Relaxed crystal structures

Ba3Nb6Si4O26 (P31m), relaxed in PBE0:
{"group": "P31m", "cell": {"a": 8.999, "c": 7.861}, "sites": [["Ba", "3c", 0.5999, 0, 0.503], ["Nb", "3c", 0.236, 0, 0.2636], ["Nb", "3c", 0.239, 0, 0.775], ["Si", "2b", "1/3", "2/3", 0.2013], ["Si", "2b", "1/3", "2/3", 0.7937], ["O", "2b", "1/3", "2/3", -0.0027], ["O", "3c", 0.2729, 0, -0.001], ["O", "3c", 0.23, 0, 0.4957], ["O", "3c", 0.8208, 0, 0.2359], ["O", "3c", 0.8229, 0, 0.7602], ["O", "6d", 0.4886, 0.1815, 0.2789], ["O", "6d", 0.4868, 0.1819, 0.7162]]}

BaTiSiO5 (Cc), relaxed in r2SCAN:
{"group": "Cc", "cell": {"a": 6.877, "b": 9.163, "c": 7.228, "beta": 113.58}, "sites": [["Ba", "4a", 0, 0.1657, 0.255], ["Ti", "4a", 0.4999, 0.0015, 0.5117], ["Si", "4a", -0.0001, 0.192, 0.7546], ["O", "4a", 0.4967, 0.0537, 0.7508], ["O", "4a", 0.192, 0.0846, 0.9006], ["O", "4a", 0.8074, 0.0844, 0.608], ["O", "4a", 0.4163, 0.2032, 0.3931], ["O", "4a", 0.5834, 0.2028, 0.1159]]}

Sr3Nb6Si4O26 (P31m), relaxed in r2SCAN:
{"group": "P31m", "cell": {"a": 8.928, "c": 7.669}, "sites": [["Sr", "3c", 0.5975, 0, 0.503], ["Nb", "3c", 0.2358, 0, 0.26], ["Nb", "3c", 0.2399, 0, 0.7711], ["Si", "2b", "1/3", "2/3", 0.2103], ["Si", "2b", "1/3", "2/3", 0.7893], ["O", "2b", "1/3", "2/3", -0.0004], ["O", "3c", 0.2889, 0, 0.0021], ["O", "3c", 0.2128, 0, 0.5001], ["O", "3c", 0.8121, 0, 0.2263], ["O", "3c", 0.8143, 0, 0.7724], ["O", "6d", 0.4913, 0.1773, 0.294], ["O", "6d", 0.4898, 0.178, 0.7058]]}

AgNbSiO5 (Cc), relaxed in r2SCAN:
{"group": "Cc", "cell": {"a": 6.907, "b": 8.708, "c": 7.563, "beta": 116.64}, "sites": [["Ag", "4a", 0, 0.1669, 0.25], ["Nb", "4a", 0.5046, 0.013, 0.47], ["Si", "4a", 0.0079, 0.1822, 0.6992], ["O", "4a", 0.5057, 0.0712, 0.7013], ["O", "4a", 0.2028, 0.0687, 0.8445], ["O", "4a", 0.8131, 0.0692, 0.5533], ["O", "4a", 0.424, 0.2098, 0.3277], ["O", "4a", 0.5932, 0.2068, 0.074]]}

AgTaSiO5 (Cc), relaxed in r2SCAN:
{"group": "Cc", "cell": {"a": 6.921, "b": 8.733, "c": 7.447, "beta": 116.32}, "sites": [["Ag", "4a", 0, 0.17, 0.25], ["Ta", "4a", 0.5016, 0.0028, 0.4913], ["Si", "4a", 0.0022, 0.1808, 0.7378], ["O", "4a", 0.5021, 0.0669, 0.7389], ["O", "4a", 0.197, 0.0677, 0.8824], ["O", "4a", 0.8074, 0.0679, 0.5929], ["O", "4a", 0.4208, 0.2101, 0.3692], ["O", "4a", 0.5838, 0.2093, 0.1072]]}

LiTaSiO5 (Cc), relaxed in PBE0:
{"group": "Cc", "cell": {"a": 7.451, "b": 7.89, "c": 7.46, "beta": 119.54}, "sites": [["Li", "4a", 0, 0.1825, 0.31], ["Ta", "4a", 0.4992, 0.0092, 0.5096], ["Si", "4a", -0.0001, 0.1403, 0.7448], ["O", "4a", 0.4986, 0.0781, 0.7529], ["O", "4a", 0.1936, 0.0105, 0.8558], ["O", "4a", 0.8062, 0.0097, 0.6515], ["O", "4a", 0.4899, 0.2364, 0.4138], ["O", "4a", 0.5108, 0.2424, 0.0717]]}

Pb3Nb6Si4O26 (P31m), relaxed in r2SCAN:
{"group": "P31m", "cell": {"a": 9.007, "c": 7.681}, "sites": [["Pb", "3c", 0.5595, 0, 0.51], ["Nb", "3c", 0.2329, 0, 0.2683], ["Nb", "3c", 0.237, 0, 0.7806], ["Si", "2b", "1/3", "2/3", 0.2177], ["Si", "2b", "1/3", "2/3", 0.7989], ["O", "2b", "1/3", "2/3", 0.0081], ["O", "3c", 0.2884, 0, 0.0106], ["O", "3c", 0.2228, 0, 0.5086], ["O", "3c", 0.8186, 0, 0.2319], ["O", "3c", 0.8201, 0, 0.7853], ["O", "6d", 0.4932, 0.1748, 0.2988], ["O", "6d", 0.4917, 0.1754, 0.7182]]}

Sr3Nb6Si4O26 (Cm), relaxed in r2SCAN:
{"group": "Cm", "cell": {"a": 8.911, "b": 15.633, "c": 7.712, "beta": 89.8}, "sites": [["Sr", "2a", 0.6, 0, 0.005], ["Sr", "4b", 0.715, 0.2996, 0.495], ["Nb", "2a", 0.2559, 0, 0.2437], ["Nb", "4b", 0.8962, 0.1155, 0.2556], ["Nb", "2a", 0.2586, 0, 0.7495], ["Nb", "4b", 0.8934, 0.1179, 0.7588], ["Si", "4b", 0.0174, 0.3272, 0.1973], ["Si", "4b", 0.0177, 0.3278, 0.7724], ["O", "4b", 0.0257, 0.3301, -0.0153], ["O", "2a", 0.3125, 0, -0.0163], ["O", "4b", 0.8727, 0.1408, -0.0111], ["O", "2a", 0.2426, 0, 0.4848], ["O", "4b", 0.914, 0.1027, 0.4887], ["O", "2a", 0.8246, 0, 0.1987], ["O", "4b", 0.1078, 0.0901, 0.215], ["O", "2a", 0.8202, 0, 0.7817], ["O", "4b", 0.1058, 0.0888, 0.756], ["O", "4b", 0.4188, 0.0909, 0.2533], ["O", "4b", 0.6855, 0.1613, 0.2709], ["O", "4b", 0.9507, 0.2424, 0.2858], ["O", "4b", 0.413, 0.0941, 0.7098], ["O", "4b", 0.6864, 0.1619, 0.6983], ["O", "4b", 0.9538, 0.2407, 0.6889]]}

Sr3Nb6Si4O26 (Pmn21), relaxed in r2SCAN:
{"group": "Pmn2_1", "cell": {"a": 15.464, "b": 7.672, "c": 8.927}, "sites": [["Sr", "2a", 0, 0.5079, 0.5975], ["Sr", "4b", 0.201, 0.504, 0.2008], ["Nb", "2a", 0, 0.2613, 0.2362], ["Nb", "4b", 0.1176, 0.2609, 0.882], ["Nb", "2a", 0, 0.7726, 0.2386], ["Nb", "4b", 0.1202, 0.7724, 0.879], ["Si", "4b", 0.3336, 0.2103, -0.0007], ["Si", "4b", 0.3329, 0.7893, -0.0004], ["O", "4b", 0.3332, -0.0001, -0.0008], ["O", "2a", 0, 0.0035, 0.2881], ["O", "4b", 0.1446, 0.0035, 0.8552], ["O", "2a", 0, 0.5009, 0.2128], ["O", "4b", 0.1064, 0.5005, 0.8926], ["O", "2a", 0, 0.2275, 0.8107], ["O", "4b", 0.0937, 0.2275, 0.0936], ["O", "2a", 0, 0.7735, 0.8148], ["O", "4b", 0.093, 0.7724, 0.0921], ["O", "4b", 0.0891, 0.2954, 0.403], ["O", "4b", 0.1588, 0.2938, 0.6657], ["O", "4b", 0.2457, 0.2958, 0.9341], ["O", "4b", 0.0887, 0.7074, 0.3995], ["O", "4b", 0.154, 0.7063, 0.6651], ["O", "4b", 0.2448, 0.7071, 0.9299]]}
